Relaxed structures: Fm-3m Cu(100) on C2221 BaNb2O6(010)

12 cells of Cu(100) on 1 of BaNb2O6(010), with [011] along [100]; the film is strained by +2.3% and +1.9% in the plane and −3.2% along its normal. The learned potential PET-MAD placed the film on the substrate, for up to three pairs of terminations. DFT then relaxed up to 6 Å on each side of the interface, with the rest of the substrate held and the rest of the film rigid, and the same atoms of each slab alone.

The interface (Ba12Cu84Nb24O72), relaxed in r2SCAN+rVV10:
192
Lattice="7.7481 0 0 0 10.291 0 0 0 43.2" pbc="T T F"
O 2.145 5.665 6.616
O 5.612 9.771 6.608
O 6.029 2.461 7.775
O 1.72 2.679 7.779
Ba 3.873 7.713 7.785
O 0.125 0.293 8.017
Nb 5.693 0.52 8.03
Nb 2.049 4.622 8.036
O 7.624 4.846 8.016
O 3.744 0.775 8.141
O 4.002 4.357 8.158
Nb 1.81 0.953 8.533
Nb 5.935 4.185 8.534
Ba 0.001 7.717 8.478
O 5.578 6.231 9.18
O 2.163 6.31 9.169
O 5.583 9.124 9.166
O 2.17 9.202 9.181
O 5.97 1.124 10.293
O 1.778 4.018 10.297
O 1.719 1.225 10.353
O 6.029 3.915 10.353
O 7.736 6.285 10.874
O 0.013 9.147 10.877
Nb 2.041 5.707 11.05
Nb 5.713 9.727 11.048
Nb 5.865 6.056 11.1
Nb 1.888 9.38 11.102
O 3.888 5.453 11.348
O 3.862 9.976 11.347
Ba 3.875 2.573 11.441
O 2.237 7.697 11.842
O 5.515 7.737 11.844
Ba 0.002 2.572 11.931
O 1.502 0 12.817
O 6.291 0 12.817
O 1.457 5.146 12.817
O 6.247 5.146 12.817
Ba 0 7.718 13.703
O 2.228 2.57 13.786
O 5.52 2.576 13.786
O 3.87 0.347 14.275
O 3.878 4.798 14.275
Ba 3.874 7.718 14.385
Nb 5.663 0.748 14.51
Nb 2.086 4.397 14.51
Nb 1.812 0.793 14.566
Nb 5.936 4.353 14.566
O 0.008 1.198 14.773
O 7.74 3.948 14.773
O 1.688 6.265 15.275
O 6.064 6.263 15.304
O 1.685 9.174 15.304
O 6.06 9.172 15.275
O 5.559 1.117 16.449
O 2.19 4.028 16.449
O 2.186 1.119 16.478
O 5.562 4.026 16.478
O 3.866 6.343 16.98
O 3.882 9.093 16.98
Nb 2.062 5.938 17.187
Nb 5.96 5.894 17.242
Nb 1.788 9.543 17.242
Nb 5.686 9.498 17.187
Ba 0 2.573 17.368
O 0.004 5.493 17.478
O 7.744 9.944 17.478
Ba 3.874 2.573 18.05
O 1.646 7.715 17.967
O 6.102 7.721 17.967
O 2.417 0 18.936
O 5.376 0 18.936
O 2.373 5.146 18.936
O 5.331 5.146 18.936
Ba 3.857 7.711 19.813
O 1.627 2.583 19.918
O 6.108 2.58 19.95
O 0.011 0.34 20.41
O 7.694 4.851 20.395
Ba 7.713 7.75 20.505
Nb 1.805 0.809 20.625
Nb 5.693 0.72 20.704
Nb 5.671 4.312 20.674
Nb 1.748 4.496 20.654
O 3.872 1.177 20.864
O 3.862 3.978 20.868
O 2.119 6.267 21.443
O 5.525 6.335 21.441
O 2.199 9.111 21.421
O 5.597 9.19 21.466
O 1.725 3.981 22.52
O 1.719 1.067 22.572
O 6.017 1.175 22.563
O 6.025 4.091 22.608
O 7.688 6.248 23.208
O 0.068 9.207 23.211
Nb 5.861 6.05 23.278
Nb 1.907 9.391 23.261
Ba 3.852 2.572 23.361
Nb 2.058 5.815 23.472
Nb 5.707 9.627 23.497
O 3.896 5.436 23.638
O 3.851 10.007 23.649
Ba 7.746 2.575 23.875
O 2.269 7.683 24.098
O 5.489 7.76 24.117
O 1.4 4.875 24.945
O 6.372 0.263 24.973
Cu 5.193 7.639 26.239
Cu 2.568 7.795 26.237
Cu 5.226 5.08 26.349
Cu 0.062 0.014 26.39
Cu 2.543 0.065 26.357
Cu 2.671 5.094 26.441
Cu 7.71 5.132 26.381
Cu 0.009 7.718 26.44
Cu 5.091 0.05 26.452
Cu 2.602 2.532 26.588
Cu 5.163 2.612 26.587
Cu 0.011 2.573 26.774
Cu 3.889 6.471 28.026
Cu 3.875 8.962 28.029
Cu 6.455 6.445 28.063
Cu 1.333 6.455 28.077
Cu 1.312 8.989 28.066
Cu 6.433 8.979 28.08
Cu 1.314 1.214 28.197
Cu 3.883 1.232 28.183
Cu 6.434 1.222 28.213
Cu 1.333 3.926 28.21
Cu 3.883 3.915 28.178
Cu 6.453 3.932 28.193
Cu 0.009 7.717 29.837
Cu 2.596 7.727 29.839
Cu 5.17 7.707 29.838
Cu 0.01 2.574 29.862
Cu 2.596 2.561 29.867
Cu 5.171 2.587 29.867
Cu 0.013 5.189 29.857
Cu 2.606 5.193 29.874
Cu 5.171 5.189 29.864
Cu 0.005 10.246 29.858
Cu 2.596 10.247 29.866
Cu 5.161 10.243 29.874
Cu 1.301 1.286 31.594
Cu 3.883 1.286 31.594
Cu 6.466 1.286 31.594
Cu 1.301 3.859 31.594
Cu 3.883 3.859 31.594
Cu 6.466 3.859 31.594
Cu 1.301 6.432 31.594
Cu 3.883 6.432 31.594
Cu 6.466 6.432 31.594
Cu 1.301 9.004 31.594
Cu 3.883 9.004 31.594
Cu 6.466 9.004 31.594
Cu 0.009 0 33.29
Cu 2.592 0 33.29
Cu 5.175 0 33.29
Cu 0.009 2.573 33.29
Cu 2.592 2.573 33.29
Cu 5.175 2.573 33.29
Cu 0.009 5.145 33.29
Cu 2.592 5.145 33.29
Cu 5.175 5.145 33.29
Cu 0.009 7.718 33.29
Cu 2.592 7.718 33.29
Cu 5.175 7.718 33.29
Cu 1.3 1.284 35.018
Cu 3.882 1.284 35.018
Cu 6.465 1.284 35.018
Cu 1.3 3.857 35.018
Cu 3.882 3.857 35.018
Cu 6.465 3.857 35.018
Cu 1.3 6.43 35.018
Cu 3.882 6.43 35.018
Cu 6.465 6.43 35.018
Cu 1.3 9.003 35.018
Cu 3.882 9.003 35.018
Cu 6.465 9.003 35.018
Cu 0.009 2.571 36.682
Cu 2.592 2.571 36.682
Cu 5.174 2.571 36.682
Cu 0.009 5.144 36.682
Cu 2.592 5.144 36.682
Cu 5.174 5.144 36.682
Cu 0.009 7.717 36.682
Cu 2.592 7.717 36.682
Cu 5.174 7.717 36.682
Cu 0.009 10.289 36.682
Cu 2.592 10.289 36.682
Cu 5.174 10.289 36.682

The strained slab of Fm-3m Cu(100) alone (Cu84), relaxed in r2SCAN+rVV10:
84
Lattice="7.7481 0 0 0 10.291 0 0 0 24" pbc="T T F"
Cu 0.011 0 6.874
Cu 2.594 0 6.874
Cu 5.177 0 6.874
Cu 0.011 2.573 6.874
Cu 2.594 2.573 6.874
Cu 5.176 2.573 6.874
Cu 0.011 5.145 6.874
Cu 2.595 5.145 6.874
Cu 5.176 5.146 6.874
Cu 0.011 7.718 6.874
Cu 2.594 7.718 6.874
Cu 5.177 7.718 6.874
Cu 1.302 1.286 8.532
Cu 3.885 1.287 8.532
Cu 6.468 1.287 8.532
Cu 1.302 3.859 8.532
Cu 3.885 3.859 8.533
Cu 6.468 3.859 8.532
Cu 1.303 6.432 8.532
Cu 3.885 6.432 8.533
Cu 6.468 6.432 8.532
Cu 1.302 9.005 8.532
Cu 3.885 9.005 8.532
Cu 6.468 9.005 8.532
Cu 0.011 0 10.263
Cu 2.594 0 10.263
Cu 5.176 0 10.263
Cu 0.011 2.573 10.263
Cu 2.594 2.573 10.263
Cu 5.177 2.573 10.263
Cu 0.011 5.146 10.263
Cu 2.594 5.146 10.263
Cu 5.177 5.146 10.263
Cu 0.011 7.718 10.263
Cu 2.594 7.719 10.263
Cu 5.177 7.718 10.263
Cu 1.302 1.287 12.001
Cu 3.885 1.287 12.001
Cu 6.468 1.287 12.001
Cu 1.302 3.859 12.001
Cu 3.885 3.859 12.001
Cu 6.468 3.859 12.001
Cu 1.302 6.432 12.001
Cu 3.885 6.432 12.001
Cu 6.468 6.432 12.001
Cu 1.302 9.005 12.001
Cu 3.885 9.005 12.001
Cu 6.468 9.005 12.001
Cu 0.011 0.001 13.697
Cu 2.594 0.001 13.697
Cu 5.176 0.001 13.697
Cu 0.011 2.573 13.697
Cu 2.594 2.573 13.697
Cu 5.176 2.573 13.697
Cu 0.011 5.146 13.697
Cu 2.594 5.146 13.697
Cu 5.176 5.146 13.697
Cu 0.011 7.719 13.697
Cu 2.594 7.719 13.697
Cu 5.176 7.719 13.697
Cu 1.302 1.285 15.426
Cu 3.884 1.285 15.426
Cu 6.467 1.285 15.426
Cu 1.302 3.858 15.426
Cu 3.884 3.858 15.426
Cu 6.467 3.858 15.426
Cu 1.302 6.431 15.426
Cu 3.884 6.431 15.426
Cu 6.467 6.431 15.426
Cu 1.302 9.003 15.426
Cu 3.884 9.003 15.426
Cu 6.467 9.003 15.426
Cu 0.011 2.572 17.089
Cu 2.593 2.572 17.089
Cu 5.176 2.572 17.089
Cu 0.011 5.144 17.089
Cu 2.593 5.144 17.089
Cu 5.176 5.144 17.089
Cu 0.011 7.717 17.089
Cu 2.593 7.717 17.089
Cu 5.176 7.717 17.089
Cu 0.011 10.29 17.089
Cu 2.593 10.29 17.089
Cu 5.176 10.29 17.089
